Relaxed structures from a DFT study of SiMe4 adsorbed on Si0.5Ge0.5(100)-(2×1), with one H on each dimer atom

They can include metastable forms and reference structures, such as a clean host or a free molecule. Learned potentials proposed many of the starting structures, and made any amorphous part.

A slab (C4Ge28H36Si29), relaxed in r2SCAN+rVV10 with the first 32 atoms held:
97
Lattice="11.0667 0 0 0 11.0667 0 0 0 32" pbc="T T F"
H 3.598 0.842 5.015
H 9.121 0.841 5.006
H 4.704 1.916 5.021
H 10.257 1.954 5.036
H 0.807 3.582 5.037
H 6.372 3.599 5.017
H 1.93 4.685 5.029
H 7.483 4.721 5.046
H 9.133 6.326 5.044
H 3.584 6.371 5
H 4.724 7.489 5.036
H 10.237 7.505 5.044
H 0.831 9.102 5.049
H 6.342 9.119 5.042
H 1.928 10.234 5.017
H 7.467 10.225 5.018
Ge 2.767 0 5.959
Ge 8.3 0 5.959
Si 0 2.767 5.959
Ge 5.533 2.767 5.959
Ge 2.767 5.533 5.959
Si 8.3 5.533 5.959
Si 0 8.3 5.959
Si 5.533 8.3 5.959
Si 1.383 1.383 7.343
Ge 6.917 1.383 7.343
Si 4.15 4.15 7.343
Ge 9.683 4.15 7.343
Si 1.383 6.917 7.343
Si 6.917 6.917 7.343
Ge 4.15 9.683 7.343
Ge 9.683 9.683 7.343
Si 2.725 2.807 8.675
Si 0.052 5.512 8.702
Ge 5.532 5.534 8.721
Ge 2.753 8.277 8.741
Si 8.259 8.303 8.689
Si 5.55 11.048 8.714
Ge 11.064 0.045 8.761
Ge 8.331 2.74 8.787
Ge 4.118 1.385 9.986
Ge 9.669 6.901 9.985
Si 1.368 4.129 10.137
Si 6.931 4.162 10.059
Si 1.395 9.698 10.055
Si 9.714 1.399 10.229
Ge 4.159 6.918 10.223
Ge 6.906 9.668 10.169
Si 8.283 5.543 11.349
Ge 5.533 2.777 11.37
Ge 11.056 8.322 11.368
Si 2.769 11.053 11.351
Si 0.035 2.765 11.579
Ge 2.726 5.493 11.623
Si 5.535 8.307 11.636
Ge 8.34 11.061 11.637
Si 1.458 1.284 12.812
Ge 9.631 4.24 12.849
Si 6.992 6.842 12.828
Si 4.081 9.775 12.837
Ge 6.827 1.438 12.936
Ge 1.285 6.985 12.942
Si 9.78 9.609 12.912
Ge 4.222 4.076 12.956
Si 4.993 0.455 14.113
Ge 3.253 2.169 14.141
Si 6.073 5.084 14.098
Si 10.512 6.053 14.138
Ge 8.791 7.785 14.115
Ge 2.267 8.88 14.128
Si 0.51 10.594 14.069
Ge 7.777 3.326 14.16
H 5.34 0.042 15.505
H 5.747 5.524 15.485
H 10.823 5.655 15.54
H 8.357 8.152 15.543
H 0.167 11.012 15.462
H 2.8 2.483 15.572
H 8.181 2.994 15.606
H 2.672 8.554 15.575
H 3.2 5.522 15.788
H 1.925 4.554 16.53
C 2.651 5.349 16.718
H 5.344 3.48 16.794
H 2.089 6.26 16.943
H 4.158 2.494 17.649
H 5.564 6.589 17.612
C 4.798 3.376 17.735
Si 3.796 4.91 18.137
H 5.531 3.175 18.52
C 4.943 6.351 18.478
H 4.375 7.249 18.733
H 5.611 6.134 19.315
H 2.076 3.736 19.497
C 2.76 4.573 19.661
H 2.157 5.443 19.932
H 3.386 4.324 20.521

A slab (C4Ge28H36Si29), relaxed in r2SCAN+rVV10 with the first 32 atoms held:
97
Lattice="11.0667 0 0 0 11.0667 0 0 0 32" pbc="T T F"
H 3.598 0.842 5.015
H 9.121 0.841 5.006
H 4.704 1.916 5.021
H 10.257 1.954 5.036
H 0.807 3.582 5.037
H 6.372 3.599 5.017
H 1.93 4.685 5.029
H 7.483 4.721 5.046
H 9.133 6.326 5.044
H 3.584 6.371 5
H 4.724 7.489 5.036
H 10.237 7.505 5.044
H 0.831 9.102 5.049
H 6.342 9.119 5.042
H 1.928 10.234 5.017
H 7.467 10.225 5.018
Ge 2.767 0 5.959
Ge 8.3 0 5.959
Si 0 2.767 5.959
Ge 5.533 2.767 5.959
Ge 2.767 5.533 5.959
Si 8.3 5.533 5.959
Si 0 8.3 5.959
Si 5.533 8.3 5.959
Si 1.383 1.383 7.343
Ge 6.917 1.383 7.343
Si 4.15 4.15 7.343
Ge 9.683 4.15 7.343
Si 1.383 6.917 7.343
Si 6.917 6.917 7.343
Ge 4.15 9.683 7.343
Ge 9.683 9.683 7.343
Si 2.725 2.807 8.675
Si 0.052 5.513 8.702
Ge 5.533 5.533 8.721
Ge 2.754 8.276 8.741
Si 8.259 8.303 8.689
Si 5.55 11.048 8.714
Ge 11.064 0.044 8.761
Ge 8.332 2.74 8.786
Ge 4.12 1.385 9.985
Ge 9.669 6.9 9.985
Si 1.369 4.13 10.136
Si 6.933 4.162 10.06
Si 1.395 9.697 10.054
Si 9.714 1.398 10.228
Ge 4.162 6.918 10.222
Ge 6.906 9.668 10.169
Si 2.77 11.052 11.349
Ge 5.535 2.777 11.369
Si 8.285 5.542 11.351
Ge 11.056 8.321 11.367
Si 0.035 2.766 11.576
Ge 2.729 5.494 11.621
Si 5.538 8.306 11.638
Ge 8.341 11.059 11.637
Si 1.456 1.283 12.806
Si 6.994 6.839 12.831
Si 4.081 9.774 12.835
Ge 6.83 1.44 12.936
Ge 9.633 4.238 12.85
Ge 1.289 6.986 12.94
Si 9.781 9.607 12.912
Ge 4.227 4.079 12.956
Si 4.995 0.455 14.109
Ge 3.254 2.167 14.13
Si 6.075 5.082 14.106
Si 10.521 6.049 14.138
Ge 8.797 7.781 14.118
Ge 2.265 8.884 14.127
Si 0.509 10.596 14.067
Ge 7.78 3.326 14.163
H 5.338 0.043 15.502
H 5.756 5.524 15.492
H 10.846 5.644 15.537
H 8.364 8.149 15.546
H 0.169 11.017 15.459
H 2.802 2.486 15.561
H 8.188 2.988 15.606
H 2.664 8.565 15.576
H 2.772 5.009 15.837
H 3.701 6.337 16.535
H 4.96 2.967 16.792
C 2.952 5.573 16.757
H 2.023 6.089 17.014
H 5.914 4.224 17.58
H 1.915 2.592 17.717
C 5.073 3.54 17.717
Si 3.503 4.463 18.166
H 5.347 2.835 18.507
C 2.143 3.239 18.567
H 1.22 3.755 18.844
H 2.426 2.596 19.404
H 4.62 6.262 19.47
C 3.836 5.527 19.671
H 2.941 6.075 19.975
H 4.16 4.924 20.522

A slab (C4Ge28H36Si29), relaxed in r2SCAN+rVV10 with the first 32 atoms held:
97
Lattice="11.0667 0 0 0 11.0667 0 0 0 32" pbc="T T F"
H 3.598 0.842 5.015
H 9.121 0.841 5.006
H 4.704 1.916 5.021
H 10.257 1.954 5.036
H 0.807 3.582 5.037
H 6.372 3.599 5.017
H 1.93 4.685 5.029
H 7.483 4.721 5.046
H 9.133 6.326 5.044
H 3.584 6.371 5
H 4.724 7.489 5.036
H 10.237 7.505 5.044
H 0.831 9.102 5.049
H 6.342 9.119 5.042
H 1.928 10.234 5.017
H 7.467 10.225 5.018
Ge 2.767 0 5.959
Ge 8.3 0 5.959
Si 0 2.767 5.959
Ge 5.533 2.767 5.959
Ge 2.767 5.533 5.959
Si 8.3 5.533 5.959
Si 0 8.3 5.959
Si 5.533 8.3 5.959
Si 1.383 1.383 7.343
Ge 6.917 1.383 7.343
Si 4.15 4.15 7.343
Ge 9.683 4.15 7.343
Si 1.383 6.917 7.343
Si 6.917 6.917 7.343
Ge 4.15 9.683 7.343
Ge 9.683 9.683 7.343
Si 2.726 2.807 8.675
Si 0.05 5.514 8.702
Ge 5.534 5.532 8.722
Ge 2.752 8.278 8.741
Si 8.258 8.304 8.689
Si 5.551 11.046 8.714
Ge 11.062 0.045 8.761
Ge 8.332 2.739 8.786
Ge 4.122 1.385 9.984
Ge 9.665 6.901 9.986
Si 1.367 4.129 10.133
Si 6.933 4.159 10.06
Si 1.393 9.7 10.055
Si 9.711 1.396 10.231
Ge 4.162 6.92 10.22
Ge 6.907 9.668 10.171
Si 2.771 11.056 11.348
Ge 5.539 2.77 11.371
Si 8.28 5.54 11.352
Ge 11.05 8.325 11.366
Si 0.033 2.765 11.574
Ge 2.729 5.493 11.613
Si 5.537 8.306 11.64
Ge 8.337 11.059 11.645
Si 1.46 1.29 12.805
Ge 9.631 4.237 12.848
Si 6.99 6.835 12.836
Si 4.08 9.777 12.834
Ge 4.225 4.077 12.945
Ge 1.285 6.985 12.927
Si 9.777 9.606 12.922
Ge 6.827 1.435 12.951
Si 4.98 0.459 14.114
Ge 3.249 2.181 14.138
Si 6.065 5.079 14.11
Si 10.525 6.045 14.134
Ge 8.797 7.77 14.118
Ge 2.266 8.876 14.121
Si 0.518 10.596 14.056
Ge 7.778 3.329 14.164
H 0.195 11.033 15.444
H 5.298 0.043 15.51
H 5.721 5.496 15.502
H 10.862 5.647 15.532
H 8.354 8.109 15.545
H 2.813 2.52 15.573
H 8.197 3.009 15.608
H 2.661 8.544 15.57
H 8.705 11.062 15.751
H 7.441 10.126 16.551
C 8.162 10.934 16.693
H 7.597 0.785 16.874
H 10.869 9.069 16.868
H 0.025 1.141 17.486
H 9.653 8.136 17.742
C 10.305 9.011 17.803
Si 9.319 10.573 18.125
C 10.476 0.959 18.369
H 9.914 1.875 18.572
H 11.023 8.832 18.608
H 0.082 0.792 19.213
H 7.598 9.498 19.561
C 8.293 10.333 19.674
H 7.704 0.158 19.901
H 8.924 10.124 20.541

A slab (C4Ge28H36Si29), relaxed in r2SCAN+rVV10 with the first 32 atoms held:
97
Lattice="11.0667 0 0 0 11.0667 0 0 0 32" pbc="T T F"
H 3.598 0.842 5.015
H 9.121 0.841 5.006
H 4.704 1.916 5.021
H 10.257 1.954 5.036
H 0.807 3.582 5.037
H 6.372 3.599 5.017
H 1.93 4.685 5.029
H 7.483 4.721 5.046
H 9.133 6.326 5.044
H 3.584 6.371 5
H 4.724 7.489 5.036
H 10.237 7.505 5.044
H 0.831 9.102 5.049
H 6.342 9.119 5.042
H 1.928 10.234 5.017
H 7.467 10.225 5.018
Ge 2.767 0 5.959
Ge 8.3 0 5.959
Si 0 2.767 5.959
Ge 5.533 2.767 5.959
Ge 2.767 5.533 5.959
Si 8.3 5.533 5.959
Si 0 8.3 5.959
Si 5.533 8.3 5.959
Si 1.383 1.383 7.343
Ge 6.917 1.383 7.343
Si 4.15 4.15 7.343
Ge 9.683 4.15 7.343
Si 1.383 6.917 7.343
Si 6.917 6.917 7.343
Ge 4.15 9.683 7.343
Ge 9.683 9.683 7.343
Si 2.726 2.807 8.675
Si 0.05 5.514 8.702
Ge 5.533 5.533 8.722
Ge 2.752 8.278 8.742
Si 8.258 8.304 8.689
Si 5.551 11.046 8.714
Ge 11.063 0.045 8.761
Ge 8.332 2.739 8.786
Ge 4.123 1.385 9.983
Ge 9.666 6.901 9.987
Si 1.367 4.129 10.134
Si 6.933 4.16 10.059
Si 1.394 9.701 10.056
Si 9.713 1.397 10.231
Ge 4.162 6.92 10.221
Ge 6.907 9.668 10.171
Si 2.773 11.056 11.348
Ge 5.538 2.772 11.37
Si 8.281 5.54 11.352
Ge 11.05 8.326 11.367
Si 0.035 2.766 11.575
Ge 2.729 5.493 11.615
Si 5.537 8.306 11.639
Ge 8.338 11.059 11.644
Si 1.462 1.29 12.806
Ge 9.632 4.238 12.85
Si 6.99 6.835 12.834
Si 4.081 9.777 12.835
Ge 6.828 1.436 12.947
Ge 4.225 4.077 12.947
Ge 1.285 6.986 12.929
Si 9.777 9.608 12.922
Si 4.986 0.458 14.115
Ge 3.252 2.179 14.141
Si 6.065 5.079 14.11
Si 10.524 6.048 14.136
Ge 8.794 7.773 14.117
Ge 2.266 8.878 14.122
Si 0.518 10.597 14.056
Ge 7.778 3.328 14.163
H 0.193 11.034 15.443
H 5.315 0.043 15.509
H 5.723 5.497 15.502
H 10.86 5.649 15.534
H 8.343 8.116 15.542
H 2.816 2.518 15.576
H 8.194 3.003 15.607
H 2.66 8.546 15.571
H 8.755 11.044 15.815
H 7.485 10.134 16.635
H 10.921 8.98 16.785
C 8.245 10.907 16.773
H 7.726 0.773 17.006
H 0.17 1.007 17.55
H 9.711 8.029 17.646
C 10.38 8.889 17.73
Si 9.435 10.454 18.151
C 10.631 0.801 18.435
H 0.049 8.659 18.506
H 10.096 1.719 18.689
H 0.249 0.58 19.258
H 7.747 9.332 19.593
C 8.446 10.164 19.715
H 7.863 11.048 19.983
H 9.096 9.928 20.56
